Relaxed structures from a DFT study of the aqueous equilibrium [Ta(H3SiO4)(OH)4(H2O)] + H4SiO4 ⇌ [Ta(H3SiO4)2(OH)3(H2O)] + H2O; ligand, in any protonation state: silicate

They can include metastable forms and fragments. Learned potentials proposed many of the starting structures.

A dissolved species (11 H, 12 O, 2 Si and 1 Ta atoms, singlet), relaxed in B3LYP-D4 in a continuum of water:
26
pbc="F F F"
Ta 0.885 0.609 0.025
O 0.755 -0.481 -1.595
Si 0.039 -0.559 -3.051
O -1.177 -1.657 -3.122
O -0.534 0.934 -3.408
O 1.174 -1.077 -4.11
O 0.705 -0.864 1.316
Si -0.051 -1.14 2.726
O -1.637 -1.269 2.275
O 0.461 -2.462 3.529
O 0.212 0.108 3.747
O 2.799 0.711 -0.061
O 0.641 1.812 1.575
O 0.353 2.142 -1.118
O -1.405 0.328 0.055
H 0.913 -1.276 -5.021
H 0.206 -3.34 3.208
H -0.303 1.594 -2.709
H 0.365 0.942 3.247
H -2.002 -1.451 -2.656
H -2.334 -1.33 2.945
H 3.343 1.119 0.63
H -0.086 2.932 -0.771
H -1.76 -0.203 0.806
H 0.369 2.74 1.534
H -1.933 1.14 0.004

A dissolved species (11 H, 12 O, 2 Si and 1 Ta atoms, singlet), relaxed in B3LYP-D4 in a continuum of water:
26
pbc="F F F"
Ta 1.009 0.49 0.026
O 0.87 -0.491 -1.66
Si 0.01 -0.44 -3.046
O -0.091 1.136 -3.486
O 0.662 -1.328 -4.252
O -1.457 -1.144 -2.844
O 0.573 -1.042 1.188
Si -0.32 -1.314 2.509
O -1.883 -1.151 1.99
O -0.01 -2.815 3.063
O 0.019 -0.213 3.674
O 2.919 0.402 0.099
O 0.7 1.616 1.615
O 0.731 2.126 -1.065
O -1.311 0.43 -0.167
H -1.928 -0.869 -2.04
H -0.521 -3.175 3.803
H 1.489 -1.024 -4.654
H 0.24 0.66 3.282
H 0.162 1.735 -2.741
H -2.598 -1.012 2.629
H 3.457 0.716 0.842
H 0.351 2.941 -0.707
H -1.764 -0.077 0.548
H 0.44 2.548 1.614
H -1.749 1.295 -0.22

A dissolved species (11 H, 12 O, 2 Si and 1 Ta atoms, singlet), relaxed in B3LYP-D4 in a continuum of water:
26
pbc="F F F"
Ta 1.01 0.568 -0.021
O 0.884 -0.454 -1.683
Si 0.007 -0.447 -3.059
O -1.463 -1.121 -2.767
O -0.083 1.104 -3.574
O 0.685 -1.284 -4.285
O 0.666 -0.955 1.183
Si -0.187 -1.238 2.528
O -1.766 -1.159 2.035
O 0.204 -2.71 3.107
O 0.119 -0.096 3.662
O 2.923 0.565 0.022
O 0.672 1.712 1.551
O 0.644 2.166 -1.139
O -1.316 0.396 -0.167
H 0.615 -2.251 -4.287
H -0.247 -3.062 3.889
H 0.137 1.735 -2.848
H 0.288 0.777 3.245
H -1.856 -0.848 -1.919
H -2.474 -1.044 2.687
H 3.456 0.911 0.754
H 0.227 2.968 -0.794
H -1.727 -0.109 0.576
H 0.372 2.632 1.53
H -1.79 1.241 -0.227

A dissolved species (11 H, 12 O, 2 Si and 1 Ta atoms, singlet), relaxed in B3LYP-D4 in a continuum of water:
26
pbc="F F F"
Ta -1.401 0.012 0.996
O -1.846 -1.231 -0.493
Si -1.335 -1.823 -1.892
O 0.079 -2.615 -1.597
O -2.486 -2.806 -2.502
O -1.054 -0.515 -2.863
O -0.147 1.293 1.862
Si 1.277 2.012 1.728
O 2.426 0.831 1.724
O 1.464 3.054 2.97
O 1.256 2.781 0.265
O -0.748 1.227 -0.772
O -1.548 -1.261 2.465
O 0.709 -1.118 0.683
O -2.949 0.83 1.238
H 0.607 -2.99 -2.318
H -2.358 -3.235 -3.362
H -0.523 -0.596 -3.67
H 3.366 1.043 1.624
H 2.277 3.576 3.052
H 2.076 3.082 -0.155
H 0.01 1.849 -0.678
H -0.728 0.815 -1.667
H -0.813 -1.882 2.586
H 1.546 -0.654 0.884
H 0.84 -1.68 -0.107

A dissolved species (11 H, 12 O, 2 Si and 1 Ta atoms, singlet), relaxed in B3LYP-D4 in a continuum of water:
26
pbc="F F F"
Ta -0.849 -0.9 0.095
O -0.63 -0.641 -1.864
Si 0.208 0.041 -3.051
O -0.753 1.087 -3.855
O 1.444 0.797 -2.241
O 0.793 -1.001 -4.169
O -0.296 -0.63 1.989
Si -0.776 0.41 3.131
O -2.406 0.54 3.118
O -0.37 -0.031 4.648
O -0.157 1.897 2.742
O -0.941 -2.838 0.11
O -2.558 -0.494 0.333
O 1.531 -1.16 -0.133
O -0.183 1.272 0.008
H -0.463 1.444 -4.708
H 2.116 1.299 -2.726
H 1.454 -1.657 -3.901
H 0.563 -0.069 4.908
H 0.698 2.174 3.105
H -0.134 -3.355 -0.041
H -2.815 0.243 2.28
H 2.024 -1.079 0.699
H 1.925 -0.505 -0.743
H 0.013 1.71 0.867
H 0.564 1.447 -0.601

A dissolved species (9 H, 11 O, 2 Si and 1 Ta atoms, singlet), relaxed in B3LYP-D4 in a continuum of water:
23
pbc="F F F"
Ta -1.637 0.71 0.466
O -0.487 -0.907 0.337
Si 0.122 -2.095 -0.554
O 1.658 -1.659 -0.944
O 0.244 -3.542 0.196
O -0.878 -2.167 -1.858
O -0.019 1.769 0.503
Si 1.602 1.802 0.406
O 2.202 1.025 -0.896
O 2.003 3.383 0.26
O 2.143 1.13 1.804
O -2.77 2.222 0.494
O -2.426 0.142 -1.207
O -2.326 -0.032 2.11
H 2.928 3.62 0.096
H 3.094 0.975 1.904
H 2.263 -2.283 -1.373
H 2.088 0.047 -0.947
H -0.753 -2.818 -2.565
H -0.563 -4.042 0.392
H -3.001 0.462 2.603
H -3.423 2.924 0.4
H -2.064 -0.665 -1.628

A dissolved species (11 H, 12 O, 2 Si and 1 Ta atoms, singlet), relaxed in B3LYP-D4 in a continuum of water:
26
pbc="F F F"
Ta 0.949 -1.744 -0.168
O 1.274 1.995 0.014
Si 0.912 1.426 -1.504
O 1.114 -0.166 -1.364
O 1.924 1.969 -2.664
O -0.603 1.889 -1.907
O -0.166 -0.03 1.133
Si -1.792 0.211 1.378
O -2.146 1.457 0.367
O -2.532 -1.187 1.041
O -2.182 0.56 2.917
O -0.893 -1.943 -0.932
O 2.509 -1.064 0.785
O 0.411 -2.832 1.327
O 1.777 -3.086 -1.245
H -3.019 1.879 0.405
H 1.793 2.856 -3.031
H -2.024 1.45 3.267
H -1.275 1.791 -1.195
H -2.114 -1.653 0.269
H 2.737 -3.226 -1.281
H 1.136 2.933 0.217
H 0.4 0.778 1.059
H 2.95 -0.215 0.64
H -1.139 -1.415 -1.707
H -0.001 -2.633 2.179

A dissolved species (9 H, 11 O, 2 Si and 1 Ta atoms, singlet), relaxed in B3LYP-D4 in a continuum of water:
23
pbc="F F F"
Ta 0.233 1.344 0.383
O -1.063 0.934 -1.024
Si -1.729 -0.393 -1.691
O -3.008 -0.088 -2.653
O -2.292 -1.39 -0.53
O -0.462 -1.043 -2.532
O 1.557 0.808 1.8
Si 0.901 -0.653 2.187
O -0.363 -0.484 1.163
O 0.415 -0.784 3.739
O 1.89 -1.926 1.915
O 1.364 2.659 -0.412
O 1.516 -0.104 -0.893
O -0.85 2.54 1.391
H -2.865 0.345 -3.508
H -1.721 -1.324 0.273
H -0.548 -1.914 -2.949
H 0.92 -1.335 4.355
H 2.311 -1.982 1.043
H 2.228 2.665 -0.849
H 2.309 0.282 -1.298
H 1.016 -0.553 -1.616
H -1.757 2.396 1.705

A dissolved species with 12 outer waters (35 H, 24 O, 2 Si and 1 Ta atoms, singlet), relaxed in B3LYP-D4 in a continuum of water:
62
pbc="F F F"
Ta 1.204 -0.276 0.584
O 1.378 -1.275 -1.098
Si 0.886 -1.181 -2.646
O -0.517 -1.986 -2.91
O 0.735 0.424 -2.988
O 1.998 -1.88 -3.62
O 0.488 -1.776 1.638
Si -0.769 -2.056 2.628
O -2.036 -2.218 1.576
O -0.676 -3.397 3.522
O -0.94 -0.73 3.59
O 2.996 -0.399 1.133
O 0.547 0.939 2.056
O 1.264 1.386 -0.524
O -0.991 -0.203 -0.081
H 1.647 -2.56 -4.239
H -0.192 -3.4 4.398
H 0.93 0.976 -2.184
H -0.483 0.055 3.182
H -1.401 -1.511 -2.941
H -2.931 -2.383 1.909
H 3.653 0.334 1.372
H 0.748 2.166 -0.216
H -1.622 -0.831 0.321
H 0.121 1.78 1.788
H -1.487 0.626 -0.311
O -1.913 3.295 -5.616
H -2.674 3.078 -6.177
H -2.044 4.228 -5.381
O -0.406 3.197 0.698
H -0.364 4.163 0.737
H -1.199 2.963 0.158
O 2.537 2.125 3.579
H 1.814 1.684 3.069
H 2.215 3.025 3.74
O 0.392 -3.717 -4.955
H 0.108 -3.482 -5.852
H -0.238 -3.259 -4.362
O -2.298 2.025 -0.835
H -3.257 2.019 -0.702
H -2.15 1.997 -1.818
O -1.716 1.636 -3.43
H -1.782 2.238 -4.209
H -0.805 1.264 -3.418
O 3.736 2.62 -0.732
H 2.854 2.177 -0.709
H 3.54 3.563 -0.838
O 0.58 -3.32 5.866
H 0.19 -3.93 6.51
H 0.304 -2.414 6.159
O -0.216 -0.737 6.257
H -1.004 -0.624 6.81
H -0.542 -0.674 5.328
O 4.516 1.635 1.728
H 4.309 2.134 0.902
H 3.884 1.973 2.408
O -2.865 -0.794 -3.061
H -2.59 0.14 -3.24
H -3.282 -0.77 -2.186
O -1.444 -3.751 -0.827
H -1.086 -3.13 -1.491
H -1.65 -3.201 -0.047

A dissolved species with 12 outer waters (35 H, 24 O, 2 Si and 1 Ta atoms, singlet), relaxed in B3LYP-D4 in a continuum of water:
62
pbc="F F F"
Ta 1.53 0.577 0.421
O 1.537 -0.86 -0.941
Si 0.652 -1.276 -2.229
O -0.618 -2.239 -1.872
O 0.068 0.129 -2.9
O 1.6 -2.031 -3.327
O 1.343 -0.669 1.95
Si 0.409 -0.775 3.265
O -1.053 -1.275 2.712
O 0.985 -1.73 4.453
O 0.347 0.729 3.947
O 3.402 0.798 0.572
O 0.971 2.023 1.672
O 1.084 1.812 -1.059
O -0.725 0.174 0.338
H 1.137 -2.319 -4.164
H 0.886 -2.692 4.38
H 0.371 0.921 -2.376
H 0.473 1.419 3.235
H -0.809 -2.52 -0.934
H -1.863 -1.226 3.306
H 3.896 0.834 1.447
H 0.568 2.625 -0.861
H -1.12 -0.313 1.088
H 0.415 2.753 1.332
H -1.382 0.86 0.046
O -3.094 -1.021 4.361
H -3.92 -0.776 3.916
H -2.794 -0.201 4.83
O -2.621 0.74 -3.016
H -3.15 -0.071 -2.986
H -1.684 0.433 -3.021
O -0.566 3.738 0.024
H -1.385 3.248 -0.223
H -0.72 4.667 -0.198
O 0.159 -2.499 -5.556
H -0.715 -2.695 -5.143
H 0.123 -1.542 -5.777
O 4.629 0.836 2.912
H 5.33 1.503 2.968
H 4.01 1.045 3.657
O 0.363 0.301 -5.651
H 0.176 0.383 -4.687
H -0.177 0.976 -6.088
O 3.112 -0.194 -4.971
H 2.286 0.133 -5.378
H 2.78 -0.85 -4.326
O -2.138 -3.01 -4.05
H -1.7 -2.757 -3.205
H -2.828 -2.343 -4.183
O -2.525 1.937 -0.587
H -3.387 1.914 -0.146
H -2.662 1.542 -1.49
O -1.085 -3.155 0.594
H -1.136 -2.542 1.359
H -1.89 -3.693 0.642
O -1.947 1.202 5.467
H -1.086 1.116 4.999
H -1.731 1.13 6.409
O 2.924 1.334 5.016
H 2.95 2.267 5.278
H 1.995 1.174 4.748

A dissolved species with 12 outer waters (35 H, 24 O, 2 Si and 1 Ta atoms, singlet), relaxed in B3LYP-D4 in a continuum of water:
62
pbc="F F F"
Ta -1.137 -0.1 1.281
O -1.217 -1.383 -0.234
Si -0.396 -1.977 -1.486
O 1.06 -2.491 -0.962
O -1.147 -3.194 -2.257
O -0.202 -0.654 -2.486
O -0.177 1.285 2.306
Si 1.16 2.186 2.385
O 2.423 1.18 2.692
O 1.068 3.309 3.559
O 1.324 2.859 0.888
O -0.309 1.173 -0.392
O -1.468 -1.327 2.719
O 1.078 -0.958 1.3
O -2.756 0.662 1.172
H 1.658 -3.064 -1.527
H -2.1 -3.095 -2.569
H 0.418 -0.713 -3.229
H 3.355 1.476 2.475
H 0.224 3.841 3.555
H 2.18 3.273 0.615
H 0.379 1.846 -0.16
H -0.091 0.758 -1.252
H -0.754 -1.828 3.198
H 1.816 -0.423 1.65
H 1.397 -1.514 0.557
O -2.68 3.422 1.307
H -2.712 2.433 1.278
H -2.217 3.671 0.493
O 4.83 2.092 2.043
H 4.586 2.755 1.358
H 5.38 1.44 1.583
O 2.209 -0.642 4.768
H 2.342 0.001 4.034
H 3.099 -0.948 5.002
O -3.848 -0.948 -4.844
H -3.36 -1.135 -5.66
H -3.315 -0.257 -4.377
O -3.64 -2.948 -3.017
H -3.992 -3.768 -3.394
H -3.741 -2.263 -3.73
O 0.289 -5.102 -3.637
H 0.045 -5.984 -3.318
H -0.303 -4.48 -3.153
O 3.744 3.915 0.239
H 3.993 3.84 -0.696
H 3.847 4.856 0.455
O -1.315 4.54 3.417
H -1.807 4.134 2.658
H -1.283 5.488 3.218
O 0.439 -2.624 4.125
H 0.899 -3.27 3.569
H 1.121 -1.936 4.336
O -2.429 0.798 -3.298
H -2.158 1.678 -3.6
H -1.602 0.336 -3.034
O 2.535 -4.094 -2.46
H 1.802 -4.535 -2.962
H 3.064 -3.632 -3.129
O -4.267 0.656 -1.156
H -3.728 0.65 -0.333
H -3.613 0.734 -1.881

A dissolved species with 12 outer waters (35 H, 24 O, 2 Si and 1 Ta atoms, singlet), relaxed in B3LYP-D4 in a continuum of water:
62
pbc="F F F"
Ta -1.042 -0.489 1.566
O -1.407 -1.797 0.134
Si -0.817 -2.481 -1.204
O 0.44 -3.439 -0.787
O -1.962 -3.352 -1.986
O -0.292 -1.232 -2.148
O 0.215 0.764 2.419
Si 1.673 1.458 2.312
O 2.8 0.289 2.511
O 1.864 2.632 3.426
O 1.741 2.066 0.776
O -0.21 0.608 -0.253
O -1.41 -1.614 3.086
O 1.074 -1.7 1.428
O -2.554 0.466 1.573
H 1.15 -3.624 -1.464
H -2.807 -2.835 -2.137
H 0.157 -1.446 -3.006
H 3.729 0.454 2.186
H 1.159 3.334 3.372
H 2.608 2.333 0.38
H 0.598 1.163 -0.082
H -0.069 0.062 -1.069
H -0.752 -2.275 3.409
H 1.9 -1.207 1.619
H 1.222 -2.305 0.673
O 0.838 -2.235 -4.393
H 0.116 -2.87 -4.642
H 1.079 -1.754 -5.199
O -0.2 4.344 3.085
H 0.05 5.167 2.638
H -0.864 3.92 2.485
O 2.288 -3.843 -2.684
H 1.938 -3.249 -3.389
H 3.149 -3.471 -2.441
O -4.113 -1.802 -2.277
H -4.25 -1.539 -3.2
H -4.002 -0.95 -1.778
O 4.176 2.71 -0.242
H 4.45 3.632 -0.108
H 4.286 2.548 -1.193
O -2.141 3.197 1.495
H -2.31 2.235 1.644
H -2.038 3.25 0.521
O 5.233 0.862 1.555
H 5.657 0.122 1.095
H 4.991 1.503 0.849
O -3.903 0.528 -0.859
H -3.363 1.243 -1.251
H -3.498 0.421 0.033
O 0.639 -3.373 3.665
H 1.024 -2.89 2.904
H 1.178 -3.109 4.427
O -1.951 2.59 -1.25
H -1.567 3.059 -2.006
H -1.284 1.916 -0.992
O -4.023 4.936 2.523
H -3.508 5.504 3.115
H -3.362 4.305 2.151
O -1.229 -3.974 -4.623
H -0.96 -4.902 -4.693
H -1.536 -3.866 -3.694
